Relaxed structures: I41/amd Sn(110) on P6222 TaGe2(0001)

6 cells of Sn(110) on 4 of TaGe2(0001), with [1-10] along [1-100]; the film is strained by +3.8% and +3.6% in the plane and −2.5% along its normal. The learned potential PET-MAD placed the film on the substrate, for up to three pairs of terminations. DFT then relaxed up to 6 Å on each side of the interface, with the rest of the substrate held and the rest of the film rigid, and the same atoms of each slab alone.

The interface (Ge48Sn36Ta24), relaxed in r2SCAN+rVV10:
108
Lattice="0 8.5703 0 -9.8962 0 0 0 0 38.4" pbc="T T F"
Ge -6.212 0.716 7.388
Ge -1.264 0.716 7.388
Ge -6.146 3.585 7.387
Ge -1.198 3.585 7.387
Ge -8.686 5.001 7.388
Ge -3.738 5.001 7.388
Ge -8.62 7.87 7.387
Ge -3.672 7.87 7.387
Ta -8.652 2.143 7.642
Ta -3.704 2.143 7.642
Ta -6.178 6.428 7.642
Ta -1.23 6.428 7.642
Ge -8.676 0.669 9.725
Ge -3.728 0.669 9.725
Ta -6.184 2.143 9.727
Ta -1.236 2.143 9.727
Ge -8.638 3.618 9.725
Ge -3.69 3.618 9.725
Ge -6.202 4.954 9.725
Ge -1.254 4.954 9.725
Ta -8.658 6.428 9.727
Ta -3.71 6.428 9.727
Ge -6.164 7.903 9.725
Ge -1.216 7.903 9.725
Ta -7.422 0 11.955
Ta -2.474 0 11.955
Ge -4.948 1.402 11.955
Ge 0 1.402 11.955
Ge -7.422 2.883 11.955
Ge -2.474 2.883 11.955
Ta -4.948 4.285 11.955
Ta 0 4.285 11.955
Ge -7.422 5.687 11.955
Ge -2.474 5.687 11.955
Ge -4.948 7.168 11.955
Ge 0 7.168 11.955
Ge -6.165 0.685 14.226
Ge -1.219 0.677 14.232
Ta -8.66 2.137 14.202
Ta -3.712 2.147 14.214
Ge -6.199 3.604 14.229
Ge -1.256 3.603 14.224
Ge -8.64 4.965 14.218
Ge -3.696 4.967 14.233
Ta -6.186 6.424 14.214
Ta -1.235 6.434 14.203
Ge -8.675 7.897 14.229
Ge -3.729 7.883 14.226
Ta -6.197 2.148 16.448
Ta -1.221 2.142 16.437
Ta -8.667 6.427 16.423
Ge -8.729 0.71 16.5
Ge -3.773 0.709 16.477
Ge -8.591 3.57 16.465
Ge -3.62 3.588 16.503
Ge -6.27 4.985 16.5
Ge -1.304 5.004 16.467
Ta -3.7 6.426 16.454
Ge -6.121 7.864 16.48
Ge -1.16 7.865 16.503
Ta -2.496 0.032 18.603
Ta -9.894 4.291 18.55
Ta -4.952 4.277 18.602
Ta -7.403 8.54 18.601
Ge -4.887 1.603 18.77
Ge -5.003 6.962 18.798
Ge -0.004 1.483 18.892
Ge -7.51 2.729 18.864
Ge -2.437 2.817 18.866
Ge -7.453 5.772 18.851
Ge -2.369 5.856 18.875
Ge -9.875 7.088 18.859
Sn -4.96 0.02 20.911
Sn -6.602 4.121 21.08
Sn -3.485 4.605 21.079
Sn -1.577 0.308 21.212
Sn -8.367 8.435 21.234
Sn -0.115 4.196 21.319
Sn -2.309 2.481 23.032
Sn -8.638 2.25 23.127
Sn -7.111 6.464 23.13
Sn -0.513 6.622 23.052
Sn -5.39 2.219 23.23
Sn -3.925 6.582 23.267
Sn -9.868 0.252 25.079
Sn -3.144 0.253 25.143
Sn -8.264 4.524 25.113
Sn -1.621 4.556 25.114
Sn -6.586 0.195 25.15
Sn -4.957 4.485 25.2
Sn -7.315 2.4 27.148
Sn -4.017 2.4 27.148
Sn -0.718 2.4 27.148
Sn -8.965 6.685 27.148
Sn -5.666 6.685 27.148
Sn -2.367 6.685 27.148
Sn -8.148 0.259 29.224
Sn -4.849 0.259 29.224
Sn -1.55 0.259 29.224
Sn -9.797 4.544 29.224
Sn -6.499 4.544 29.224
Sn -3.2 4.544 29.224
Sn -8.996 2.39 31.121
Sn -5.697 2.39 31.121
Sn -2.398 2.39 31.121
Sn -7.346 6.676 31.121
Sn -4.048 6.676 31.121
Sn -0.749 6.676 31.121

The strained slab of I41/amd Sn(110) alone (Sn36), relaxed in r2SCAN+rVV10:
36
Lattice="0 8.5703 0 -9.8962 0 0 0 0 23.04" pbc="T T F"
Sn -6.996 4.106 6.613
Sn -3.7 4.108 6.612
Sn -0.399 4.107 6.614
Sn -8.644 8.393 6.613
Sn -5.35 8.395 6.616
Sn -2.049 8.39 6.612
Sn -8.653 2.192 8.438
Sn -5.355 2.193 8.44
Sn -2.058 2.19 8.435
Sn -7.004 6.475 8.438
Sn -3.706 6.477 8.438
Sn -0.405 6.477 8.437
Sn -6.809 0.19 10.524
Sn -3.509 0.191 10.523
Sn -0.211 0.191 10.523
Sn -8.459 4.475 10.525
Sn -5.158 4.476 10.525
Sn -1.861 4.477 10.521
Sn -7.062 2.533 12.494
Sn -3.764 2.533 12.494
Sn -0.465 2.533 12.494
Sn -8.712 6.819 12.494
Sn -5.413 6.819 12.494
Sn -2.114 6.819 12.494
Sn -7.895 0.393 14.571
Sn -4.596 0.393 14.571
Sn -1.298 0.393 14.571
Sn -9.544 4.678 14.571
Sn -6.246 4.678 14.571
Sn -2.947 4.678 14.571
Sn -8.743 2.524 16.468
Sn -5.444 2.524 16.468
Sn -2.146 2.524 16.468
Sn -7.094 6.809 16.468
Sn -3.795 6.809 16.468
Sn -0.496 6.809 16.468
